Relaxed point defects in HfC2N4 (Pbcn)

Each is one defect in a periodic cell, named by the atoms that it adds and removes. Nearby atoms may have rearranged, and its site needn't be the most stable one. Unless it was free, the lattice is the bulk crystal's, which may come from another functional.

Ni in place of one Hf atom (C16Hf7N32Ni, charge -2, atomic moments summing to 1.9 μB), loosely relaxed in r2SCAN:
56
Lattice="0 -8.2534 -5.9465 0 8.2534 -5.9465 9.2236 0 -5.9465" pbc="T T T"
N 8.068 -0.639 -15.306
Hf 9.194 -0.847 -13.527
N 7.762 -2.301 -12.892
N 6.012 1.75 -12.781
C 6.754 -2.869 -12.588
C 7.042 1.194 -12.545
N 5.701 -3.458 -12.259
N 8.111 0.616 -12.264
N 1.156 -0.639 -11.457
N 3.503 3.472 -11.547
C 2.4 2.868 -11.277
C 2.211 -1.207 -11.147
N 1.381 2.307 -11.063
N 3.244 -1.769 -10.873
Hf 4.646 -3.241 -10.371
Ni 0.002 0.953 -10.408
Hf 4.574 5.012 -10.442
N 7.789 2.291 -9.868
N 5.981 6.483 -9.942
N 7.845 -5.948 -9.753
N 6.094 -1.831 -9.798
C 7.014 7.046 -9.669
C 6.783 2.884 -9.596
C 6.826 -5.387 -9.539
C 7.109 -1.252 -9.536
N 5.724 -4.783 -9.269
N 5.741 3.498 -9.297
N 8.16 -0.652 -9.244
N 1.099 0.673 -8.552
N 3.523 4.797 -8.557
N 3.475 -3.519 -8.537
C 2.418 -2.91 -8.274
C 2.141 1.27 -8.289
C 2.47 5.385 -8.228
N 3.217 -6.501 -8.036
N 1.402 -2.319 -8.048
N 3.172 1.854 -8.035
N 1.461 5.952 -7.924
Hf 4.61 -5.055 -7.435
Hf 4.609 3.186 -7.435
N 7.818 -2.323 -6.82
N 6.054 1.853 -6.836
C 6.802 -2.913 -6.594
C 7.085 1.27 -6.582
N 5.745 -3.522 -6.33
N 8.127 0.673 -6.317
N 1.064 -0.651 -5.625
N 3.486 3.498 -5.572
C 2.116 -1.25 -5.333
C 2.445 2.885 -5.273
N 3.131 -1.828 -5.071
N 1.438 2.292 -5.001
Hf 0.001 0.864 -4.46
N 1.117 0.618 -2.606
C 2.187 1.196 -2.325
Hf 0.035 -0.848 -1.342

Ni in place of one Hf atom (C16Hf7N32Ni), loosely relaxed in r2SCAN:
56
Lattice="0 -8.2534 -5.9465 0 8.2534 -5.9465 9.2236 0 -5.9465" pbc="T T T"
N 8.142 -0.562 -15.415
Hf 9.22 -0.862 -13.538
N 7.721 -2.244 -13.022
N 6.035 1.738 -12.8
C 6.732 -2.821 -12.671
C 7.07 1.187 -12.571
N 5.699 -3.423 -12.301
N 8.147 0.615 -12.3
N 3.439 3.385 -11.52
N 1.091 -0.562 -11.368
C 2.35 2.755 -11.272
C 2.166 -1.131 -11.031
N 3.182 -1.734 -10.825
Hf 4.56 4.98 -10.471
Hf 4.677 -3.274 -10.373
Ni 0.004 0.849 -10.419
N 6.053 6.516 -10.013
N 7.769 2.29 -9.895
N 6.104 -1.858 -9.8
C 7.068 7.12 -9.807
N 7.955 -6.005 -9.723
C 6.885 -5.495 -9.569
C 6.773 2.888 -9.613
C 7.102 -1.257 -9.523
N 5.795 -4.864 -9.322
N 5.73 3.506 -9.298
N 8.14 -0.633 -9.217
N 1.064 0.692 -8.729
N 3.517 -3.535 -8.556
C 2.103 1.33 -8.454
N 3.536 4.829 -8.539
C 2.466 -2.912 -8.283
C 2.505 5.431 -8.168
N 1.462 -2.299 -8.055
N 3.114 1.894 -8.124
N 3.202 -6.516 -8.043
N 1.515 6.008 -7.815
Hf 4.62 -5.104 -7.446
Hf 4.618 3.235 -7.443
N 7.775 -2.3 -6.837
N 6.121 1.896 -6.766
C 6.771 -2.913 -6.61
C 7.132 1.331 -6.437
N 5.721 -3.536 -6.338
N 8.17 0.692 -6.162
N 1.095 -0.636 -5.674
N 3.502 3.507 -5.594
C 2.133 -1.259 -5.369
C 2.46 2.888 -5.279
N 1.279 -6.008 -5.171
N 3.131 -1.861 -5.093
N 1.464 2.289 -4.997
Hf 0.005 0.869 -4.473
N 1.089 0.614 -2.591
C 2.166 1.186 -2.322
Hf 0.013 -0.863 -1.352

Ni in place of one Hf atom (C16Hf7N32Ni, charge +2), loosely relaxed in r2SCAN:
56
Lattice="0 -8.2534 -5.9465 0 8.2534 -5.9465 9.2236 0 -5.9465" pbc="T T T"
C 6.751 -0.677 -15.704
N 7.718 1.504 -15.382
N 7.763 0.084 -15.313
N 7.704 -2.182 -13.164
C 6.738 -2.777 -12.763
N 6.036 1.807 -12.723
C 7.071 1.242 -12.509
N 5.728 -3.393 -12.356
N 8.15 0.656 -12.282
N 3.402 3.415 -11.47
N 1.119 -0.603 -11.366
C 2.325 2.779 -11.226
C 2.222 -1.123 -11.064
N 3.261 -1.69 -10.867
Hf 4.641 -3.219 -10.459
Ni 0.168 0.846 -10.499
Hf 4.515 4.984 -10.421
N 5.947 6.749 -9.958
N 7.781 2.313 -9.86
N 6.202 -2.038 -9.781
C 6.795 2.935 -9.601
C 6.687 -5.99 -9.499
C 7.164 -1.367 -9.528
N 5.841 -5.141 -9.428
N 5.757 3.575 -9.302
N 8.165 -0.681 -9.239
N 1.105 0.631 -8.792
N 3.567 -3.547 -8.582
C 2.156 1.261 -8.488
N 3.52 4.788 -8.519
C 2.52 -2.902 -8.303
N 3.156 1.832 -8.153
N 1.526 -2.272 -8.065
C 2.485 5.38 -8.136
N 3.199 -6.512 -7.966
N 1.495 5.947 -7.776
Hf 0.057 -0.84 -7.503
Hf 4.661 3.211 -7.445
Hf 4.56 -5.095 -7.338
N 7.728 -2.256 -6.791
N 6.223 1.939 -6.784
C 6.724 -2.866 -6.558
C 7.245 1.374 -6.488
N 5.671 -3.486 -6.279
N 8.275 0.724 -6.212
N 1.069 -0.645 -5.671
N 3.547 3.48 -5.598
C 2.11 -1.259 -5.339
C 2.501 2.86 -5.271
N 1.243 -5.959 -5.121
N 3.102 -1.84 -5.023
N 1.51 2.267 -4.972
Hf 0.001 0.899 -4.447
N 1.123 0.587 -2.591
C 2.177 1.173 -2.292
Hf 0.003 -0.902 -1.39

Ni in place of one Hf atom (C16Hf7N32Ni, charge -4, atomic moments summing to 1.7 μB), loosely relaxed in r2SCAN:
56
Lattice="0 -8.2534 -5.9465 0 8.2534 -5.9465 9.2236 0 -5.9465" pbc="T T T"
N 7.99 -0.869 -14.995
N 6.06 1.667 -12.897
N 7.948 5.825 -12.746
C 7.076 1.128 -12.571
N 7.909 -2.442 -12.547
C 6.922 5.244 -12.545
C 6.817 -2.897 -12.394
N 5.859 4.635 -12.311
N 5.668 -3.367 -12.216
N 8.126 0.568 -12.212
N 3.632 3.42 -11.605
N 1.128 -0.533 -11.49
C 2.513 2.872 -11.301
C 2.173 -1.095 -11.137
Ni 9.189 -7.049 -11.012
N 1.48 2.361 -11.043
N 3.193 -1.673 -10.834
Hf 4.615 5.009 -10.505
Hf 4.609 -3.176 -10.361
Hf 9.221 0.876 -10.367
N 7.829 -5.89 -10.092
N 5.948 6.523 -10.053
C 6.824 -5.359 -9.753
N 7.774 2.303 -9.816
N 6.01 -1.786 -9.701
C 6.967 6.953 -9.556
C 7.055 -1.23 -9.479
C 6.796 2.943 -9.542
N 5.736 -4.788 -9.368
N 5.785 3.611 -9.254
N 8.124 -0.654 -9.237
N 3.539 4.945 -8.63
N 3.49 -3.581 -8.534
C 2.469 5.508 -8.313
C 2.413 -3.032 -8.227
N 1.333 0.435 -8.206
C 2.239 1.237 -8.156
N 3.257 -6.528 -8.071
N 3.153 2.04 -8.101
N 1.374 -2.511 -7.952
N 1.444 6.045 -8.01
Hf 4.703 -5.098 -7.501
Hf 0.018 -0.948 -7.449
Hf 4.56 3.342 -7.447
Hf 9.214 -0.793 -7.28
N 5.843 1.882 -6.819
C 6.813 1.181 -6.635
N 7.809 0.499 -6.43
N 3.384 3.655 -5.6
N 1.064 -0.725 -5.45
C 2.146 -1.304 -5.309
C 2.386 2.966 -5.31
N 3.201 -1.872 -5.206
N 1.425 2.297 -5.038
N 1.082 0.698 -2.549
C 2.189 1.223 -2.318

Ni in place of one Hf atom (C16Hf7N32Ni, charge -3, atomic moments summing to 1 μB), loosely relaxed in r2SCAN:
56
Lattice="0 -8.2534 -5.9465 0 8.2534 -5.9465 9.2236 0 -5.9465" pbc="T T T"
C 7.045 -1.081 -15.618
N 8.081 -0.502 -15.275
Hf 9.211 -0.791 -13.541
N 7.744 -2.198 -12.814
N 5.987 1.751 -12.74
C 6.733 -2.754 -12.504
C 7.048 1.241 -12.543
N 8.15 0.706 -12.299
N 5.672 -3.333 -12.18
N 1.242 -0.823 -11.73
N 3.501 3.501 -11.447
C 2.263 -1.263 -11.229
C 2.414 2.925 -11.057
N 3.281 -1.701 -10.736
N 1.415 2.391 -10.712
Hf 4.632 5.092 -10.45
Hf 4.61 -3.216 -10.294
N 6.03 6.581 -9.969
N 7.738 -5.86 -9.778
Ni 0.033 1.236 -9.821
N 7.818 2.314 -9.842
N 6.059 -1.852 -9.693
C 7.106 -1.283 -9.571
C 6.84 2.959 -9.571
C 6.712 -5.344 -9.511
N 8.188 -0.705 -9.4
N 5.832 3.622 -9.277
N 5.593 -4.794 -9.199
N 3.564 4.853 -8.602
N 3.371 -3.581 -8.487
N 1.376 0.517 -8.421
C 2.426 5.336 -8.394
C 2.297 -2.993 -8.252
C 2.381 1.181 -8.199
N 1.344 5.806 -8.216
N 1.26 -2.431 -8.052
N 3.36 1.861 -7.995
N 3.171 -6.564 -7.914
Hf 4.534 -5.071 -7.363
Hf 4.67 3.315 -7.416
N 7.874 -2.507 -6.908
N 6.084 2.025 -6.787
C 7.005 1.231 -6.716
C 6.826 -3.01 -6.638
N 7.918 0.44 -6.647
N 5.737 -3.539 -6.334
N 1.092 -0.634 -5.627
N 3.452 3.591 -5.588
C 2.16 -1.209 -5.363
C 2.434 2.945 -5.29
N 3.198 -1.763 -5.129
N 1.446 2.324 -5.01
Hf 0.008 0.878 -4.484
N 1.114 0.571 -2.651
C 2.159 1.141 -2.29
Hf 0.006 -0.942 -1.446

Ni in place of one Hf atom (C16Hf7N32Ni, charge -1, atomic moments summing to 2.7 μB), loosely relaxed in r2SCAN:
56
Lattice="0 -8.2534 -5.9465 0 8.2534 -5.9465 9.2236 0 -5.9465" pbc="T T T"
N 8.096 -0.627 -15.318
Hf 9.208 -0.864 -13.52
N 7.749 -2.285 -12.924
N 6.014 1.745 -12.79
C 6.741 -2.845 -12.607
C 7.045 1.186 -12.55
N 5.689 -3.43 -12.266
N 8.112 0.609 -12.272
N 3.481 3.454 -11.526
N 1.128 -0.622 -11.442
C 2.407 2.833 -11.261
C 2.184 -1.186 -11.133
N 1.386 2.253 -11.057
N 3.219 -1.75 -10.866
Hf 4.621 -3.208 -10.403
Ni 0.002 0.986 -10.41
Hf 4.601 5.05 -10.418
N 7.769 2.28 -9.883
N 6.004 6.501 -9.948
N 7.839 -6.005 -9.757
N 6.1 -1.859 -9.782
C 7.039 7.065 -9.681
C 6.819 -5.422 -9.555
C 6.767 2.878 -9.608
C 7.111 -1.269 -9.527
N 5.746 -4.799 -9.29
N 5.727 3.496 -9.306
N 8.159 -0.659 -9.241
N 1.082 0.693 -8.552
N 3.535 4.819 -8.55
N 3.496 -3.531 -8.542
C 2.441 -2.915 -8.276
C 2.126 1.291 -8.284
C 2.485 5.406 -8.208
N 3.211 -6.507 -8.028
N 1.429 -2.319 -8.047
N 3.156 1.874 -8.034
N 1.478 5.969 -7.888
Hf 4.611 -5.071 -7.432
Hf 4.611 3.209 -7.433
N 7.799 -2.317 -6.82
N 6.069 1.876 -6.835
C 6.787 -2.914 -6.592
C 7.099 1.293 -6.586
N 5.732 -3.531 -6.329
N 8.144 0.695 -6.319
N 1.066 -0.661 -5.629
N 3.495 3.495 -5.563
C 2.114 -1.27 -5.343
C 2.454 2.877 -5.262
N 3.125 -1.861 -5.089
N 1.452 2.279 -4.987
Hf 0.003 0.863 -4.461
N 1.113 0.609 -2.595
C 2.18 1.187 -2.319
Hf 0.018 -0.862 -1.349

Ni in place of one Hf atom (C16Hf7N32Ni, charge +1, atomic moments summing to 1 μB), loosely relaxed in r2SCAN:
56
Lattice="0 -8.2534 -5.9465 0 8.2534 -5.9465 9.2236 0 -5.9465" pbc="T T T"
C 6.625 -0.737 -15.497
N 7.693 1.396 -15.472
N 7.577 0.015 -15.042
Hf 9.221 -0.824 -13.474
N 7.73 -2.243 -13.142
C 6.748 -2.827 -12.766
N 6.041 1.825 -12.698
C 7.067 1.25 -12.478
N 5.726 -3.431 -12.375
N 8.139 0.653 -12.24
N 3.457 3.496 -11.545
N 1.208 -0.537 -11.429
C 2.334 2.935 -11.276
C 2.277 -1.108 -11.128
N 3.3 -1.708 -10.914
Ni 0.17 0.914 -10.559
Hf 4.649 -3.224 -10.483
Hf 4.53 5 -10.421
N 6.232 -2.055 -9.797
N 7.796 2.305 -9.83
N 5.827 6.704 -9.85
C 6.799 2.919 -9.587
C 6.726 -6.018 -9.483
C 7.192 -1.385 -9.531
N 5.895 -5.149 -9.419
N 5.753 3.549 -9.302
N 8.19 -0.697 -9.234
N 1.059 0.638 -8.798
N 3.574 -3.51 -8.603
C 2.115 1.24 -8.477
N 3.493 4.73 -8.545
C 2.519 -2.868 -8.329
C 2.466 5.337 -8.167
N 1.52 -2.245 -8.097
N 3.127 1.797 -8.137
N 3.229 -6.476 -7.995
N 1.487 5.923 -7.81
Hf 4.632 3.166 -7.461
Hf 4.585 -5.049 -7.35
N 7.778 -2.232 -6.751
N 6.177 1.874 -6.814
C 6.769 -2.838 -6.533
C 7.214 1.342 -6.513
N 5.713 -3.46 -6.283
N 8.271 0.736 -6.234
N 1.057 -0.638 -5.691
N 3.553 3.458 -5.597
C 2.095 -1.256 -5.356
C 2.501 2.853 -5.272
N 1.274 -5.795 -5.106
N 3.084 -1.836 -5.029
N 1.501 2.274 -4.975
Hf 0.013 0.891 -4.434
N 1.16 0.595 -2.594
C 2.212 1.195 -2.305
Hf 0.049 -0.882 -1.374
